Relaxed structures: I-42d CuAlS2(110) on Pn-3m Cu2O(110)

2 cells of CuAlS2(110) on 3 of Cu2O(110), with [1-10] along [1-11]; the film is strained by −0.6% and −1.6% in the plane and +0.9% along its normal. The learned potential PET-MAD placed the film on the substrate, for up to three pairs of terminations. DFT then relaxed up to 6 Å on each side of the interface, with the rest of the substrate held and the rest of the film rigid, and the same atoms of each slab alone.

The interface (20 Al, 116 Cu, 48 O and 40 S atoms), relaxed in r2SCAN+rVV10:
224
Lattice="4.2398 5.996 0 -8.4796 5.996 0 0 0 56" pbc="T T F"
Cu -2.422 3.002 7.449
Cu 1.818 3.002 7.449
Cu -2.422 8.998 7.449
O -4.191 3.002 8.102
O 0.049 3.002 8.102
O -6.235 6.001 8.132
O -1.995 6.001 8.132
O 2.245 6.001 8.132
O -4.191 8.998 8.102
Cu -0.877 1.411 8.26
Cu -5.115 4.595 8.264
Cu -0.875 4.595 8.264
Cu -5.117 7.407 8.26
Cu -0.877 7.407 8.26
Cu -5.115 10.591 8.264
Cu -7.337 6.001 9.578
Cu -3.097 6.001 9.578
Cu 1.143 6.001 9.578
Cu -3.316 2.997 9.765
Cu 0.923 2.997 9.765
Cu -3.316 8.993 9.765
Cu -1 1.518 11.121
O -2.087 3.004 11.145
Cu -5.236 4.486 11.116
Cu -0.996 4.486 11.116
O -8.429 6.001 11.078
O -4.189 6.001 11.078
O 0.05 6.001 11.078
Cu -5.24 7.514 11.121
Cu -1 7.514 11.121
O -6.327 9 11.145
O -2.087 9 11.145
Cu -5.236 10.482 11.116
Cu -3.18 2.998 12.6
Cu 1.06 2.998 12.6
Cu -7.42 5.996 12.6
Cu -3.18 5.996 12.6
Cu 1.06 5.996 12.6
Cu -3.18 8.994 12.6
Cu -1.06 1.499 14.099
O -4.24 2.998 14.099
O 0 2.998 14.099
Cu -5.3 4.497 14.099
Cu -1.06 4.497 14.099
Cu 3.18 4.497 14.099
O -6.36 5.996 14.099
O -2.12 5.996 14.099
O 2.12 5.996 14.099
Cu -5.3 7.495 14.099
Cu -1.06 7.495 14.099
O -4.24 8.994 14.099
Cu -3.18 2.998 15.598
Cu 1.06 2.998 15.598
Cu -7.42 5.996 15.598
Cu -3.18 5.996 15.598
Cu 1.06 5.996 15.598
Cu -3.18 8.994 15.598
O 0 0 17.097
Cu -1.06 1.499 17.097
O -2.12 2.998 17.097
O 2.12 2.998 17.097
Cu -5.3 4.497 17.097
Cu -1.06 4.497 17.097
Cu 3.18 4.497 17.097
O -4.24 5.996 17.097
O 0 5.996 17.097
Cu -5.3 7.495 17.097
Cu -1.06 7.495 17.097
O -2.12 8.994 17.097
Cu -3.18 2.998 18.596
Cu 1.06 2.998 18.596
Cu -7.42 5.996 18.596
Cu -3.18 5.996 18.596
Cu 1.06 5.996 18.596
Cu -3.18 8.994 18.596
Cu -1.06 1.499 20.095
O -4.24 2.998 20.095
O 0 2.998 20.095
Cu -5.3 4.497 20.095
Cu -1.06 4.497 20.095
Cu 3.18 4.497 20.095
O -6.36 5.996 20.095
O -2.12 5.996 20.095
O 2.12 5.996 20.095
Cu -5.3 7.495 20.095
Cu -1.06 7.495 20.095
O -4.24 8.994 20.095
Cu -3.18 2.998 21.594
Cu 1.06 2.998 21.594
Cu -7.42 5.996 21.594
Cu -3.18 5.996 21.594
Cu 1.06 5.996 21.594
Cu -3.18 8.994 21.594
O 0 0 23.093
Cu -1.06 1.499 23.093
O -2.12 2.998 23.093
O 2.12 2.998 23.093
Cu -5.3 4.497 23.093
Cu -1.06 4.497 23.093
Cu 3.18 4.497 23.093
O -4.24 5.996 23.093
O 0 5.996 23.093
Cu -5.3 7.495 23.093
Cu -1.06 7.495 23.093
O -2.12 8.994 23.093
Cu -3.18 2.998 24.592
Cu 1.06 2.998 24.592
Cu -7.42 5.996 24.592
Cu -3.18 5.996 24.592
Cu 1.06 5.996 24.592
Cu -3.18 8.994 24.592
O -6.101 5.927 25.838
Cu -5.159 4.36 25.931
Cu 3.217 4.574 25.947
Cu -5.156 7.508 25.915
Cu -1.004 1.621 26.008
O 2.143 6.1 26.043
O -2.149 5.985 26.124
O -4.18 9.057 26.106
O 0.145 3.083 26.209
Cu -0.996 4.536 26.187
Cu -1.058 7.462 26.157
O 0.122 8.872 26.191
Cu -7.386 6.176 27.116
Cu -3.448 5.806 27.453
Cu 0.926 6.136 27.475
Cu 1.349 3.109 27.66
Cu -3.262 3.137 27.819
Cu -3.488 8.783 27.827
O -0.214 0.473 28.321
Cu 3.167 4.819 28.45
O -5.018 5.422 28.503
Cu -5.509 7.223 28.53
Cu -1.462 1.746 28.737
Cu -1.256 4.691 28.991
O -0.224 6.23 28.953
O -5.744 9.046 28.965
Cu -1.974 10.185 29.229
Cu -1.837 7.38 29.321
O -2.33 3.188 29.495
Cu 0.707 1.273 29.749
O -3.207 8.829 29.73
Cu -3.882 5.709 29.923
Cu 1.349 5.858 29.995
Al -4.801 9.082 30.615
S 3.171 5.259 31.133
Al -2.731 3.295 31.239
S -0.585 8.515 31.284
S -6.899 8.223 31.447
S -2.659 5.491 31.606
Cu -0.592 6.315 31.665
Cu -7.605 6.042 31.875
S -3.899 8.51 32.868
S -1.687 2.347 33.04
Al -1.765 9.07 33.142
Al 0.439 3.055 33.19
S -5.965 5.332 33.219
Cu 2.705 6.054 33.218
S 0.507 5.312 33.307
Cu -3.902 6.303 33.353
Cu -4.821 8.984 34.92
Cu -2.744 3.041 34.988
S -0.692 8.336 35.004
S 1.465 2.334 35.061
S -2.782 5.341 35.095
S 3.621 5.304 35.124
Al -7.002 6.088 35.072
Al -0.662 6.093 35.079
Cu 0.418 3.075 36.936
S -5.954 5.358 36.913
S 0.406 5.358 36.913
Al -3.828 6.081 36.936
Al 2.532 6.081 36.936
Cu -1.702 9.072 36.936
S -1.739 2.329 36.962
S -3.858 8.325 36.962
S 1.466 2.361 38.844
Al -2.768 3.083 38.82
S -2.797 5.327 38.795
S 3.563 5.327 38.795
Cu -6.999 6.075 38.816
Cu -0.64 6.075 38.816
S -0.654 8.357 38.844
Al -4.888 9.079 38.82
S -1.714 2.36 40.677
Al 0.412 3.083 40.7
S -5.978 5.327 40.726
S 0.381 5.327 40.726
Cu -3.822 6.074 40.7
Cu 2.538 6.074 40.7
S -3.834 8.356 40.677
Al -1.708 9.079 40.7
S 1.443 2.329 42.559
Cu -2.759 3.077 42.581
S -2.774 5.359 42.608
S 3.586 5.359 42.608
Al -7.008 6.081 42.584
Al -0.648 6.081 42.584
S -0.677 8.325 42.559
Cu -4.879 9.073 42.581
S -1.75 2.34 44.472
Cu 0.41 3.068 44.49
S -5.938 5.356 44.452
S 0.422 5.356 44.452
Al -3.806 6.092 44.466
Al 2.553 6.092 44.466
S -3.87 8.336 44.472
Cu -1.71 9.064 44.49
S -2.71 5.319 46.271
S 3.65 5.319 46.271
S 1.452 2.257 46.362
Al -2.815 3.064 46.351
S -0.668 8.253 46.362
Al -4.935 9.06 46.351
Cu -6.804 5.864 46.548
Cu -0.445 5.864 46.548
Cu -4.182 6.234 47.644
Cu 2.178 6.234 47.644
Al 0.104 3.474 47.659
Al -2.016 9.47 47.659
S -1.758 2.412 48.202
S -3.878 8.408 48.202
S -5.958 5.374 48.597
S 0.402 5.374 48.597

The strained slab of I-42d CuAlS2(110) alone (20 Al, 20 Cu and 40 S atoms), relaxed in r2SCAN+rVV10:
80
Lattice="4.2398 5.996 0 -8.4796 5.996 0 0 0 30.72" pbc="T T F"
S -2.812 5.391 6.51
S 3.547 5.391 6.51
S 1.399 2.414 6.893
S -0.72 8.41 6.893
Al -3.089 3.473 7.434
Cu -7.375 6.229 7.441
Cu -1.015 6.229 7.441
Al -5.209 9.469 7.433
Cu -3.66 5.894 8.556
Cu 2.7 5.894 8.556
S -1.748 2.262 8.747
S -3.868 8.258 8.747
Al 0.35 3.064 8.753
S -5.92 5.32 8.843
S 0.44 5.32 8.843
Al -1.77 9.06 8.753
S 1.402 2.34 10.636
Cu -2.792 3.065 10.627
S -0.718 8.336 10.636
Cu -4.912 9.061 10.627
S -2.788 5.358 10.663
S 3.572 5.358 10.663
Al -7.016 6.091 10.655
Al -0.656 6.091 10.655
Cu 0.39 3.074 12.534
S -5.981 5.356 12.511
S 0.378 5.356 12.511
Al -3.855 6.079 12.535
Al 2.504 6.079 12.535
Cu -1.73 9.07 12.534
S -1.766 2.327 12.56
S -3.886 8.323 12.56
S 1.438 2.36 14.442
Al -2.796 3.081 14.418
S -2.825 5.326 14.393
S 3.535 5.326 14.393
Cu -7.027 6.074 14.415
Cu -0.667 6.074 14.415
S -0.682 8.355 14.442
Al -4.916 9.077 14.418
S -1.742 2.358 16.275
Al 0.384 3.081 16.299
S -6.006 5.325 16.325
S 0.354 5.325 16.325
Cu -3.85 6.072 16.298
Cu 2.51 6.072 16.298
S -3.861 8.354 16.275
Al -1.736 9.077 16.299
S 1.415 2.328 18.157
Cu -2.787 3.075 18.179
S -2.802 5.358 18.206
S 3.558 5.358 18.206
Al -7.036 6.079 18.182
Al -0.676 6.079 18.182
S -0.705 8.324 18.157
Cu -4.907 9.072 18.179
S -1.778 2.338 20.07
Cu 0.382 3.066 20.088
S -5.965 5.354 20.05
S 0.394 5.354 20.05
Al -3.834 6.091 20.064
Al 2.526 6.091 20.064
S -3.898 8.334 20.07
Cu -1.738 9.062 20.088
Al -2.842 3.063 21.95
S -2.738 5.317 21.869
S 3.622 5.317 21.869
Al -4.962 9.059 21.95
S 1.424 2.256 21.96
S -0.695 8.252 21.96
Cu -6.832 5.863 22.146
Cu -0.472 5.863 22.146
Cu -4.21 6.233 23.243
Cu 2.15 6.233 23.243
Al 0.077 3.472 23.257
Al -2.043 9.468 23.257
S -1.786 2.41 23.8
S -3.905 8.406 23.8
S -5.986 5.373 24.195
S 0.374 5.373 24.195
